Relaxed crystal structures

Al3PS6 (R-3), relaxed in r2SCAN:
{"group": "R-3", "cell": {"a": 6.031, "c": 17.285}, "sites": [["P", "3a", 0, 0, 0], ["Al", "3b", 0, 0, 0.5], ["Al", "6c", 0, 0, 0.1781], ["S", "18f", -0.0089, 0.3429, 0.2437]]}

LaAl3S6 (R3), relaxed in r2SCAN:
{"group": "R3", "cell": {"a": 9.316, "c": 8.954}, "sites": [["La", "3a", 0, 0, 0.02], ["Al", "9b", 0.3868, 0.4734, 0.0437], ["S", "9b", 0.1462, 0.4292, -0.0583], ["S", "9b", 0.3882, 0.2484, -0.0423]]}

Al3BS6 (P1), relaxed in r2SCAN:
{"group": "P1", "cell": {"a": 6.317, "b": 6.34, "c": 6.764, "alpha": 88.42, "beta": 63.71, "gamma": 119.3}, "sites": [["B", "1a", 0.333, 0.667, 0], ["Al", "1a", 0.6362, 0.3464, 0.0235], ["Al", "1a", 0.3653, 0.5574, 0.4857], ["Al", "1a", 0.6812, 0.1673, 0.4963], ["S", "1a", 0.7771, 0.9152, 0.3249], ["S", "1a", 0.0976, 0.5654, 0.3432], ["S", "1a", 0.388, 0.2149, 0.4162], ["S", "1a", 0.671, 0.6811, 0.8705], ["S", "1a", 0.0925, 0.4491, 0.8831], ["S", "1a", 0.4299, 0.0188, 0.8933]]}

Al3AsS6 (R3), relaxed in r2SCAN:
{"group": "R3", "cell": {"a": 9.576, "c": 9.206}, "sites": [["As", "3a", 0, 0, 0.79], ["Al", "9b", 0.3873, 0.4977, 0.0925], ["S", "9b", 0.139, 0.4096, 0.026], ["S", "9b", 0.4289, 0.2857, 0.019]]}

Al3BS6 (Cm), relaxed in r2SCAN:
{"group": "Cm", "cell": {"a": 5.989, "b": 10.301, "c": 6.227, "beta": 108.28}, "sites": [["Al", "4b", 0, 0.3284, 0], ["Al", "2a", 0.092, 0, 0.3181], ["B", "2a", 0.886, 0, 0.7545], ["S", "2a", 0.6984, 0, 0.2259], ["S", "4b", 0.2545, 0.1786, 0.2257], ["S", "2a", 0.1896, 0, 0.7198], ["S", "4b", 0.7443, 0.1567, 0.7569]]}

Al3BS6 (Cm), relaxed in r2SCAN:
{"group": "Cm", "cell": {"a": 6.252, "b": 10.915, "c": 6.763, "beta": 96.67}, "sites": [["Al", "2a", 0, 0, 0], ["Al", "4b", 0.0203, 0.3395, 0.2512], ["B", "2a", 0.6692, 0, 0.6051], ["S", "2a", 0.3677, 0, 0.0674], ["S", "2a", 0.9614, 0, 0.6763], ["S", "4b", 0.027, 0.353, 0.5724], ["S", "4b", 0.3454, 0.3311, 0.129]]}

Al3BS6 (C2), relaxed in r2SCAN:
{"group": "C2", "cell": {"a": 11.726, "b": 5.101, "c": 7.061, "beta": 112.61}, "sites": [["B", "2a", 0, 0, 0], ["Al", "2b", 0, 0.0299, 0.5], ["Al", "4c", 0.342, 0.0439, 0.6912], ["S", "4c", -0.0074, 0.2648, 0.2219], ["S", "4c", 0.1488, 0.8198, 0.0642], ["S", "4c", 0.1702, 0.7728, 0.5982]]}

Al3BS6 (P1), relaxed in r2SCAN:
{"group": "P1", "cell": {"a": 6.256, "b": 6.305, "c": 6.209, "alpha": 80.55, "beta": 79.31, "gamma": 120.45}, "sites": [["B", "1a", 0.333, 0.667, 0], ["Al", "1a", 0.5249, 0.5524, 0.4931], ["Al", "1a", 0.6902, 0.3534, 0.0092], ["Al", "1a", 0.8343, 0.171, 0.498], ["S", "1a", 0.6751, 0.0179, 0.8946], ["S", "1a", 0.9037, 0.9126, 0.3539], ["S", "1a", 0.0969, 0.6982, 0.8731], ["S", "1a", 0.2242, 0.5743, 0.3424], ["S", "1a", 0.3934, 0.4201, 0.8901], ["S", "1a", 0.5257, 0.218, 0.3973]]}

Al3BS6 (C2), relaxed in r2SCAN:
{"group": "C2", "cell": {"a": 10.984, "b": 5.153, "c": 7.1, "beta": 105.37}, "sites": [["Al", "2a", 0, 0, 0], ["B", "2b", 0, 0.0441, 0.5], ["Al", "4c", 0.3356, 0.0525, 0.6713], ["S", "4c", -0.0018, 0.2651, 0.2755], ["S", "4c", 0.1735, 0.7708, 0.0734], ["S", "4c", 0.1484, 0.8174, 0.5825]]}

Al3BS6 (P1), relaxed in r2SCAN:
{"group": "P1", "cell": {"a": 6.272, "b": 6.239, "c": 6.807, "alpha": 91.58, "beta": 61.79, "gamma": 119.34}, "sites": [["Al", "1a", 0.325, 0.675, 0.01], ["B", "1a", 0.6335, 0.3534, 0.0395], ["Al", "1a", 0.3031, 0.5276, 0.5205], ["Al", "1a", 0.6343, 0.1754, 0.535], ["S", "1a", 0.7056, 0.8704, 0.442], ["S", "1a", 0.0404, 0.5644, 0.4042], ["S", "1a", 0.3949, 0.2221, 0.3851], ["S", "1a", 0.7097, 0.668, 0.9271], ["S", "1a", 0.0031, 0.3741, 0.9203], ["S", "1a", 0.4085, 0.0806, 0.9315]]}

Al2S3 (Cc), relaxed in r2SCAN:
{"group": "Cc", "cell": {"a": 11.497, "b": 6.483, "c": 6.813, "beta": 123.02}, "sites": [["Al", "4a", 0, 0.0751, 0], ["Al", "4a", 0.144, 0.4153, 0.4108], ["S", "4a", 0.0082, 0.4353, 0.0156], ["S", "4a", 0.1581, 0.0711, 0.4387], ["S", "4a", 0.3449, 0.416, 0.0615]]}

Al3BS6 (P1), relaxed in r2SCAN:
{"group": "P1", "cell": {"a": 6.373, "b": 6.318, "c": 6.646, "alpha": 91.91, "beta": 60.05, "gamma": 119.52}, "sites": [["Al", "1a", 0.325, 0.675, 0.01], ["B", "1a", 0.61, 0.3229, 0.1019], ["Al", "1a", 0.3279, 0.5274, 0.5002], ["Al", "1a", 0.6231, 0.1723, 0.5911], ["S", "1a", 0.6496, 0.8322, 0.5682], ["S", "1a", 0.0218, 0.5566, 0.4438], ["S", "1a", 0.3628, 0.1805, 0.4569], ["S", "1a", 0.6552, 0.6482, 0.0546], ["S", "1a", 0.9784, 0.3539, 0.9557], ["S", "1a", 0.3715, 0.0774, 0.9992]]}

Al3BS6 (P1), relaxed in HSE06:
{"group": "P1", "cell": {"a": 6.384, "b": 6.319, "c": 6.638, "alpha": 91.93, "beta": 60.07, "gamma": 119.41}, "sites": [["Al", "1a", 0.325, 0.675, 0.01], ["B", "1a", 0.6117, 0.3238, 0.1012], ["Al", "1a", 0.3277, 0.5274, 0.5], ["Al", "1a", 0.6263, 0.1729, 0.5892], ["S", "1a", 0.6478, 0.8302, 0.5697], ["S", "1a", 0.0224, 0.5569, 0.443], ["S", "1a", 0.3671, 0.1826, 0.4544], ["S", "1a", 0.6517, 0.6459, 0.057], ["S", "1a", 0.9798, 0.3574, 0.9544], ["S", "1a", 0.377, 0.079, 0.9975]]}

AcAl3S6 (R3), relaxed in r2SCAN:
{"group": "R3", "cell": {"a": 9.39, "c": 8.81}, "sites": [["Ac", "3a", 0, 0, 0.02], ["Al", "9b", 0.3846, 0.4772, 0.0711], ["S", "9b", 0.1459, 0.4293, -0.0326], ["S", "9b", 0.4, 0.2586, -0.0095]]}
